Relaxed structures from a DFT study of a 3-layer stack of GaS in AbbA BccB CbbC stacking; sites lettered from the bottom, anions in capitals

They can include metastable forms, forms that only their symmetry keeps from distorting, and reference structures, such as a clean host or a free molecule. Many lattices were held, and may come from another functional.

A free-standing sheet (6 Ga and 6 S atoms), relaxed in r2SCAN+rVV10:
12
Lattice="3.0972 -1.7882 0 3.0972 1.7882 0 0 0 35" pbc="T T F"
S 0 0 7.425
Ga 2.065 0 8.502
Ga 2.065 0 10.939
S 0 0 12.015
S 2.065 0 15.198
Ga 4.13 0 16.273
Ga 4.13 0 18.71
S 2.065 0 19.786
S 4.13 0 22.993
Ga 2.065 0 24.069
Ga 2.065 0 26.507
S 4.13 0 27.583

A free-standing sheet (2 Ga and 2 S atoms), relaxed in r2SCAN+rVV10:
4
Lattice="3.0972 -1.7882 0 3.0972 1.7882 0 0 0 35" pbc="T T F"
S 0 0 15.204
Ga 2.065 0 16.281
Ga 2.065 0 18.719
S 0 0 19.796

A free-standing sheet (6 Ga and 6 S atoms), relaxed in rev-vdW-DF2:
12
Lattice="3.1181 -1.8002 0 3.1181 1.8002 0 0 0 35" pbc="T T F"
S 0 0 7.408
Ga 2.079 0 8.501
Ga 2.079 0 10.954
S 0 0 12.048
S 2.079 0 15.169
Ga 4.157 0 16.262
Ga 4.157 0 18.716
S 2.079 0 19.809
S 4.157 0 22.963
Ga 2.079 0 24.056
Ga 2.079 0 26.51
S 4.157 0 27.603

A free-standing sheet (2 Ga and 2 S atoms), relaxed in rev-vdW-DF2:
4
Lattice="3.1181 -1.8002 0 3.1181 1.8002 0 0 0 35" pbc="T T F"
S 0 0 15.18
Ga 2.079 0 16.273
Ga 2.079 0 18.727
S 0 0 19.82

A free-standing sheet (6 Ga and 6 S atoms), relaxed in optB86b-vdW:
12
Lattice="3.1107 -1.796 0 3.1107 1.796 0 0 0 35" pbc="T T F"
S 0 0 7.408
Ga 2.074 0 8.504
Ga 2.074 0 10.954
S 0 0 12.05
S 2.074 0 15.17
Ga 4.148 0 16.265
Ga 4.148 0 18.715
S 2.074 0 19.811
S 4.148 0 22.96
Ga 2.074 0 24.056
Ga 2.074 0 26.506
S 4.148 0 27.602

A free-standing sheet (2 Ga and 2 S atoms), relaxed in optB86b-vdW:
4
Lattice="3.1107 -1.796 0 3.1107 1.796 0 0 0 35" pbc="T T F"
S 0 0 15.18
Ga 2.074 0 16.276
Ga 2.074 0 18.724
S 0 0 19.82

A free-standing sheet (6 Ga and 6 S atoms), relaxed in LDA:
12
Lattice="3.059 -1.7661 0 3.059 1.7661 0 0 0 35" pbc="T T F"
S 0 0 7.612
Ga 2.039 0 8.694
Ga 2.039 0 11.104
S 0 0 12.187
S 2.039 0 15.196
Ga 4.079 0 16.279
Ga 4.079 0 18.69
S 2.039 0 19.774
S 4.079 0 22.828
Ga 2.039 0 23.911
Ga 2.039 0 26.321
S 4.079 0 27.403

A free-standing sheet (2 Ga and 2 S atoms), relaxed in LDA:
4
Lattice="3.059 -1.7661 0 3.059 1.7661 0 0 0 35" pbc="T T F"
S 0 0 15.213
Ga 2.039 0 16.295
Ga 2.039 0 18.705
S 0 0 19.787
